Relaxed structures from a DFT study of an O vacancy near the interface of HfO2/SiO2 on Si(001)

They can include metastable forms and reference structures, such as a clean host or a free molecule. Learned potentials proposed many of the starting structures, and made any amorphous part.

A reaction's end (H6Hf33O129Si122), relaxed in HSE06 under constraints:
290
Lattice="10.8885 0 0 0 10.8885 0 1.0762 -0.3654 37.9438" pbc="T T T"
O 2.865 2.718 0.167
O 8.331 8.106 0.223
Si 4.041 3.843 0.299
Si 9.471 9.261 0.274
Si 1.603 1.724 0.432
Si 2.011 7.048 0.379
Si 4.111 9.384 0.43
Si 7.208 6.971 0.51
Si 7.516 1.793 0.58
Si 9.184 3.569 0.627
Si 0.252 8.143 1.55
Si 2.836 0.046 1.626
Si 8.491 0.012 1.718
Si 5.681 2.774 1.665
Si 3.035 5.457 1.72
Si 8.313 5.381 1.807
Si 5.64 8.193 1.753
Si 0.11 2.757 1.863
Si 4.28 1.372 2.983
Si 9.794 6.789 3
Si 1.538 9.525 3.004
Si 1.569 4.154 3.072
Si 4.35 6.795 3.129
Si 7.043 9.569 3.051
Si 9.791 1.286 3.196
Si 6.933 4.098 3.165
Si 5.639 0.022 4.385
Si 2.936 2.735 4.376
Si 8.358 2.7 4.437
Si 0.223 5.484 4.439
Si 2.922 8.183 4.384
Si 8.414 8.161 4.368
Si 5.652 5.461 4.536
Si 0.265 10.829 4.495
Si 1.615 1.367 5.785
Si 6.99 1.357 5.779
Si 4.258 4.075 5.8
Si 9.742 4.084 5.77
Si 1.578 6.84 5.778
Si 7.067 6.831 5.801
Si 4.295 9.536 5.759
Si 9.744 9.491 5.793
Si 8.372 -0.009 7.107
Si 0.223 2.722 7.125
Si 5.645 2.724 7.132
Si 2.919 5.468 7.128
Si 5.672 8.185 7.131
Si 2.961 0.012 7.152
Si 8.402 5.443 7.155
Si 0.216 8.153 7.157
Si 4.324 1.372 8.515
Si 9.726 1.355 8.467
Si 1.571 4.109 8.481
Si 7.008 4.076 8.488
Si 4.304 6.804 8.484
Si 9.755 6.8 8.527
Si 1.58 9.524 8.49
Si 7.038 9.54 8.494
Si 11.066 -0.026 9.818
Si 8.355 2.7 9.84
Si 2.964 2.779 9.823
Si 5.658 5.439 9.849
Si 2.962 8.177 9.846
Si 5.706 0.018 9.856
Si 11.109 5.435 9.873
Si 8.379 8.17 9.863
Si 1.571 1.377 11.059
Si 9.693 4.078 11.18
Si 1.596 6.814 11.201
Si 7.002 6.808 11.205
Si 4.368 9.531 11.186
Si 7.036 1.352 11.276
Si 4.327 4.096 11.258
Si 9.715 9.531 11.251
Si 2.983 0.088 12.383
Si 11.066 2.649 12.417
Si 5.686 2.722 12.645
Si 2.977 5.508 12.585
Si 8.351 5.455 12.558
Si 5.698 8.173 12.612
Si 11.119 8.167 12.557
Si 8.34 -0.047 12.681
Si 1.534 4.04 13.687
Si 1.687 9.6 13.712
Si 4.287 1.31 13.923
Si 9.795 1.315 13.915
Si 9.742 6.81 13.912
Si 7.029 4.112 14.01
Si 4.278 6.902 14.021
Si 7.015 9.47 14.137
Si 2.622 2.521 15.047
Si 0.579 0.172 15.132
Si 10.941 5.176 15.054
Si 8.737 2.959 15.179
Si 3.299 8.752 15.173
Si 5.103 10.386 15.212
Si 5.873 5.755 15.297
Si 8.256 7.839 15.446
O 1.575 1.385 15.576
O 9.846 4.081 15.65
O 7.074 6.761 15.748
H 0.823 5.795 16.153
O 3.01 3.36 16.383
O 8.193 2.196 16.516
O 11.234 10.226 16.525
H 5.375 -0.086 16.617
O 2.505 8.602 16.629
O 5.142 5.383 16.703
O 8.936 8.091 16.928
Si 1.324 9.337 17.484
Si 2.572 3.402 17.938
O 6.471 3.52 17.902
Si 7.87 2.715 18.014
O 10.035 5.937 18.049
O 1.063 4.013 18.11
Si 5.32 4.632 18.112
Si 9.807 7.534 18.189
O 11.257 8.248 18.198
O 2.65 1.911 18.523
O 9.217 3.498 18.505
O 3.826 4.207 18.609
O 2.049 10.238 18.613
Si 10.497 4.513 18.69
O 7.479 1.487 18.965
O 5.947 5.553 19.285
Si 2.051 0.741 19.441
O 9.04 7.851 19.608
O 11.393 1.16 19.727
O 6.564 10.047 19.907
Si 7.518 0.454 20.191
O 9.099 0.057 20.321
O 10.71 4.726 20.269
O 2.888 0.612 20.809
Si 6.34 5.184 20.814
Si 10.324 0.933 20.891
O 7.74 4.455 21.12
Si 9.13 8.027 21.216
Hf 5.902 8.812 21.281
O 5.188 4.207 21.431
O 6.332 6.659 21.503
O 7.117 1.083 21.617
O 9.824 2.318 21.618
O 3.082 5.763 21.735
O 4.065 8.198 21.682
Hf 9.631 4.381 21.829
O 10.256 8.951 21.769
O 9.189 6.571 21.977
O 7.769 8.591 22.014
O 11.064 0.339 22.213
O 2.811 3.153 22.2
Si 3.814 4.403 22.214
O 1.487 7.772 22.203
H 11.337 6.025 22.349
Si 2.957 7.251 22.355
O 5.314 10.287 22.582
Hf 3.17 1.016 22.713
H 11.394 5.314 22.714
Hf 11.542 9.358 23.188
Hf 7.548 6.702 23.303
O 2.617 9.97 23.294
Hf 6.599 0.851 23.505
O 4.904 1.928 23.577
Hf 10.459 1.781 23.683
O 1.669 1.708 23.774
O 6.502 5.055 23.85
O 8.397 2.122 23.917
O 3.841 4.613 23.86
O 8.919 4.952 23.901
O 3.343 7.296 24.018
O 5.837 7.646 24.024
Hf 1.844 3.724 24.21
Hf 4.436 9.258 24.205
O 10.652 -0.135 24.679
O 11.388 7.92 24.715
Hf 10.326 6.128 24.825
O 8.659 7.488 24.826
O 6.283 10.174 24.875
Hf 7.506 3.642 25.017
Hf 5.023 5.938 24.985
O 3.789 0.28 25.135
O 1.342 5.532 25.157
O 11.049 3.034 25.343
O 6.622 1.698 25.518
Hf 4.558 2.19 25.704
O 2.738 2.994 25.912
O 5.585 4.017 25.928
Hf 2.135 7.348 25.971
O 3.701 8.752 26.083
O 6.646 6.317 26.355
O 3.68 6 26.465
O 8.635 9.805 26.537
O 9.78 6.024 26.646
Hf 10.564 10.514 26.685
Hf 6.868 -0.187 26.75
Hf 8.247 7.645 26.844
O 1.499 0.784 26.895
O 7.983 3.802 26.915
O 1.28 9.151 26.873
Hf 3.041 10.474 26.967
O 9.948 1.488 27.129
Hf 0.927 2.702 27.198
O 4.719 0.937 27.37
O 6.517 8.879 27.574
Hf 6.486 4.949 27.905
O 1.87 6.891 28.006
O 9.919 7.929 28.076
O 7.26 1.18 28.196
O 10.379 3.961 28.241
O 2.233 3.813 28.327
Hf 8.866 2.552 28.403
O 4.895 3.717 28.485
Hf 3.341 5.505 28.484
O 7.989 6.202 28.562
Hf 9.928 5.887 28.817
O 5.172 6.451 28.823
O 10.631 10.345 28.841
O 2.785 9.698 28.901
Hf 11.685 8.547 28.96
Hf 5.584 1.91 29.211
O 0.92 1.895 29.385
O 7.281 3.504 29.428
Hf 5.742 8.377 29.404
O 5.388 10.513 29.669
O 3.716 1.531 29.906
O 11.077 6.96 30.13
Hf 2.353 3.007 30.213
O 9.258 1.908 30.284
O 2.881 5.147 30.375
O 7.349 8.231 30.389
Hf 10.878 0.495 30.563
Hf 3.593 10.393 30.553
O 9.532 4.689 30.786
O 4.419 8.517 30.93
O 0.898 9.382 30.876
O 5.849 2.506 31.26
Hf 7.917 3.259 31.416
O 1.932 0.86 31.616
O 1.062 3.722 31.674
Si 10.583 4.525 31.994
Si 7.707 8.428 31.95
O 3.514 3.422 32.061
O 7.067 4.94 32.11
Hf 11.163 7.895 32.146
O 9.172 7.872 32.185
O 9.871 0.103 32.266
O 2.402 7.244 32.276
O 7.458 9.971 32.333
Si 4.82 2.616 32.523
Hf 2.518 5.22 32.465
O 7.819 1.725 32.648
O 11.242 5.844 32.632
O 3.2 9.861 32.722
O 6.515 7.609 32.783
Si 8.413 0.262 32.932
O 4.228 1.142 32.886
Si 2.722 0.493 33.008
O 4.733 5.979 32.965
Hf 4.06 7.98 32.987
O 9.784 3.613 33.105
Si 6.38 5.961 33.118
O 5.421 3.315 33.865
O 11.176 8.728 33.945
O 1.906 0.798 34.329
O 2.442 5.229 34.425
O 7.185 5.853 34.531
O 8.275 0.08 34.555
Si 9.991 3.45 34.763
O 3.418 7.641 34.839
O 11.514 2.898 35.114
O 8.801 2.513 35.276
O 9.627 4.917 35.319
O 9.258 7.467 35.264
O 3.487 2.528 35.354
Si 5.111 2.789 35.392
Si 10.751 8.144 35.377
O 6.208 1.573 35.523
Si 1.954 1.958 35.471
Si 8.48 6.068 35.499
Si 2.445 6.474 35.451
Si 7.82 1.249 35.571
O 11.828 6.998 35.738
O 5.438 3.786 36.639
O 10.801 9.219 36.624
O 1.871 1.257 36.927
O 2.867 5.903 36.914
O 7.856 6.007 36.995
O 8.153 0.794 37.073
H 10.737 3.624 37.24
H 5.834 9.59 37.163
O 4.104 7.887 37.905

A reaction's end (H6Hf33O129Si122), relaxed in HSE06:
290
Lattice="10.8885 0 0 0 10.8885 0 1.0762 -0.3654 37.9438" pbc="T T T"
O 2.865 2.718 0.163
O 8.33 8.108 0.222
Si 4.04 3.844 0.295
Si 9.47 9.263 0.273
Si 1.602 1.725 0.426
Si 2.011 7.051 0.376
Si 4.113 9.387 0.435
Si 7.207 6.973 0.508
Si 7.514 1.795 0.582
Si 9.182 3.569 0.629
Si 0.251 8.143 1.549
Si 2.833 0.048 1.627
Si 8.489 0.012 1.719
Si 5.679 2.775 1.666
Si 3.032 5.457 1.717
Si 8.311 5.381 1.807
Si 5.641 8.191 1.756
Si 0.109 2.755 1.862
Si 4.279 1.372 2.986
Si 9.794 6.788 3.001
Si 1.537 9.524 3.005
Si 1.569 4.152 3.072
Si 4.349 6.792 3.13
Si 7.044 9.567 3.055
Si 9.791 1.284 3.197
Si 6.933 4.097 3.166
Si 5.638 0.019 4.388
Si 2.935 2.733 4.379
Si 8.358 2.697 4.439
Si 0.222 5.481 4.441
Si 2.921 8.18 4.386
Si 8.414 8.158 4.372
Si 5.65 5.458 4.539
Si 0.264 10.827 4.497
Si 1.615 1.363 5.788
Si 6.991 1.354 5.782
Si 4.258 4.072 5.805
Si 9.742 4.081 5.773
Si 1.578 6.836 5.781
Si 7.067 6.827 5.804
Si 4.294 9.532 5.763
Si 9.744 9.487 5.798
Si 8.371 -0.013 7.112
Si 0.222 2.717 7.13
Si 5.645 2.719 7.137
Si 2.918 5.463 7.134
Si 5.671 8.18 7.136
Si 2.961 0.007 7.157
Si 8.402 5.438 7.16
Si 0.216 8.148 7.162
Si 9.726 1.349 8.474
Si 4.325 1.365 8.521
Si 1.572 4.103 8.487
Si 7.009 4.07 8.494
Si 4.305 6.798 8.49
Si 9.756 6.794 8.533
Si 1.581 9.517 8.496
Si 7.038 9.534 8.501
Si 11.067 -0.034 9.824
Si 8.355 2.693 9.848
Si 2.965 2.772 9.83
Si 5.705 0.01 9.864
Si 5.659 5.432 9.856
Si 11.109 5.428 9.88
Si 2.963 8.17 9.854
Si 8.379 8.163 9.871
Si 1.573 1.367 11.067
Si 9.694 4.069 11.188
Si 1.597 6.807 11.21
Si 7.003 6.8 11.214
Si 4.369 9.523 11.197
Si 7.037 1.343 11.285
Si 4.328 4.089 11.265
Si 9.717 9.522 11.259
Si 2.983 0.079 12.395
Si 11.068 2.638 12.425
Si 8.352 5.445 12.567
Si 2.978 5.5 12.594
Si 5.699 8.163 12.625
Si 11.12 8.158 12.568
Si 8.341 -0.057 12.691
Si 5.686 2.713 12.653
Si 1.537 4.029 13.695
Si 1.688 9.588 13.726
Si 4.288 1.301 13.934
Si 9.798 1.302 13.922
Si 9.745 6.798 13.923
Si 7.031 4.1 14.018
Si 4.277 6.891 14.036
Si 7.019 9.458 14.15
Si 0.579 0.159 15.147
Si 2.622 2.51 15.059
Si 10.946 5.164 15.063
Si 8.742 2.947 15.185
Si 3.301 8.745 15.189
Si 5.107 10.377 15.223
Si 5.872 5.739 15.309
Si 8.258 7.821 15.461
O 1.574 1.374 15.586
O 9.85 4.069 15.657
O 7.071 6.748 15.758
H 0.83 5.779 16.164
O 3.004 3.348 16.398
O 8.204 2.183 16.523
O 11.235 10.216 16.544
H 5.378 -0.092 16.627
O 2.511 8.602 16.65
O 5.147 5.362 16.718
O 8.939 8.056 16.947
Si 1.322 9.325 17.505
O 6.486 3.504 17.915
Si 7.881 2.692 18.023
Si 2.58 3.376 17.956
Si 5.327 4.607 18.124
O 10.055 5.901 18.058
O 1.075 3.987 18.152
Si 9.817 7.495 18.201
O 11.259 8.225 18.207
O 2.657 1.879 18.529
O 9.228 3.469 18.528
O 3.839 4.174 18.625
Si 10.506 4.485 18.721
O 2.032 10.219 18.65
O 7.482 1.458 18.961
O 5.947 5.528 19.303
Si 2.044 0.731 19.465
O 9.051 7.776 19.627
O 11.388 1.169 19.741
O 6.577 10.018 19.918
Si 7.523 0.432 20.193
O 9.102 0.027 20.317
O 10.699 4.711 20.306
O 2.872 0.619 20.839
Si 6.34 5.162 20.83
Si 10.307 0.925 20.892
O 7.767 4.473 21.131
Si 9.175 7.975 21.229
Hf 5.934 8.786 21.299
O 5.205 4.169 21.457
O 6.337 6.635 21.517
O 7.12 1.076 21.612
O 9.751 2.282 21.61
O 3.146 5.769 21.707
O 10.287 8.944 21.726
O 4.094 8.21 21.767
Hf 9.626 4.358 21.864
O 9.269 6.539 22.038
O 7.807 8.535 22.017
O 11.07 0.33 22.213
O 2.757 3.183 22.2
Si 3.816 4.391 22.218
O 1.509 7.75 22.191
Si 2.972 7.228 22.371
O 5.359 10.267 22.581
Hf 3.131 1.036 22.751
H 11.083 3.387 22.968
H 11.344 5.241 23.168
Hf 0.683 9.311 23.156
Hf 7.566 6.677 23.312
O 2.616 9.972 23.291
Hf 6.576 0.855 23.496
O 4.883 1.948 23.537
Hf 10.45 1.651 23.742
O 1.649 1.729 23.823
O 8.41 2.062 23.948
O 3.819 4.614 23.864
O 8.957 4.866 23.926
O 6.52 5.035 23.855
O 3.343 7.268 24.04
O 5.855 7.633 24.02
Hf 1.743 3.821 24.157
Hf 4.44 9.242 24.178
O 10.631 -0.169 24.675
O 11.434 7.92 24.702
Hf 10.381 6.147 24.779
O 8.686 7.482 24.798
O 6.269 10.177 24.875
Hf 7.519 3.622 25.027
Hf 5.027 5.932 24.984
O 3.775 0.32 25.096
O 10.989 3.118 25.257
O 1.341 5.538 25.408
O 6.58 1.714 25.494
Hf 4.516 2.238 25.663
O 2.693 3.071 25.846
O 5.583 4.03 25.933
Hf 2.153 7.359 26.011
O 3.714 8.8 26.071
O 6.666 6.325 26.344
O 3.737 6.051 26.496
O 8.637 9.821 26.519
O 9.76 6.049 26.63
Hf 6.866 -0.186 26.736
Hf 10.559 10.525 26.721
Hf 8.272 7.639 26.816
O 1.486 0.834 26.855
O 7.981 3.804 26.921
O 1.281 9.181 26.873
Hf 3.034 10.517 26.942
O 9.946 1.525 27.071
Hf 0.926 2.765 27.147
O 4.673 1.006 27.349
O 6.523 8.891 27.564
Hf 6.497 4.973 27.904
O 1.925 6.946 28.052
O 9.942 7.957 28.057
O 7.256 1.199 28.169
O 10.383 3.974 28.214
O 2.242 3.822 28.308
Hf 8.874 2.555 28.396
O 4.896 3.761 28.495
Hf 3.368 5.515 28.495
O 7.998 6.225 28.562
Hf 9.935 5.905 28.784
O 5.195 6.467 28.841
O 10.622 10.377 28.834
O 2.767 9.762 28.893
Hf 11.694 8.564 28.965
Hf 5.581 1.94 29.187
O 0.907 1.916 29.364
O 7.287 3.512 29.416
Hf 5.758 8.395 29.392
O 5.392 10.539 29.634
O 3.722 1.56 29.903
O 11.07 6.974 30.119
Hf 2.342 3.017 30.199
O 9.252 1.912 30.277
O 2.871 5.15 30.372
O 7.362 8.26 30.383
Hf 3.608 10.423 30.537
Hf 10.879 0.518 30.565
O 9.532 4.688 30.774
O 4.425 8.544 30.914
O 11.761 9.399 30.874
O 5.848 2.524 31.247
Hf 7.912 3.273 31.409
O 1.928 0.879 31.602
O 1.058 3.726 31.671
Si 7.707 8.445 31.948
Si 10.579 4.53 31.986
O 3.508 3.431 32.057
O 7.067 4.954 32.104
Hf 11.156 7.902 32.141
O 9.167 7.881 32.192
O 9.873 0.129 32.267
O 2.4 7.252 32.259
O 7.461 9.988 32.333
Si 4.818 2.627 32.511
Hf 2.513 5.226 32.46
O 7.813 1.741 32.644
O 11.239 5.851 32.622
O 3.19 9.872 32.706
O 6.511 7.624 32.771
Si 8.413 0.281 32.93
O 4.228 1.148 32.864
Si 2.718 0.505 32.994
O 4.731 5.992 32.956
Hf 4.053 7.993 32.97
O 9.782 3.623 33.101
Si 6.378 5.976 33.11
O 5.418 3.32 33.857
O 11.176 8.735 33.942
O 1.906 0.812 34.316
O 2.441 5.241 34.42
O 7.183 5.87 34.525
O 8.277 0.095 34.553
Si 9.989 3.461 34.758
O 3.415 7.654 34.825
O 11.512 2.907 35.111
O 3.486 2.535 35.348
O 8.799 2.525 35.277
O 9.626 4.928 35.314
O 9.257 7.477 35.263
Si 5.11 2.796 35.385
Si 2.447 6.487 35.444
Si 10.751 8.153 35.375
O 6.207 1.581 35.519
Si 1.953 1.966 35.464
Si 8.478 6.078 35.495
Si 7.82 1.261 35.57
O 11.829 7.008 35.736
O 5.435 3.791 36.636
O 10.8 9.225 36.624
O 1.871 1.262 36.919
O 2.872 5.915 36.906
O 7.854 6.013 36.991
O 8.152 0.802 37.072
H 10.734 3.623 37.241
H 5.838 9.594 37.17
O 4.106 7.891 37.907
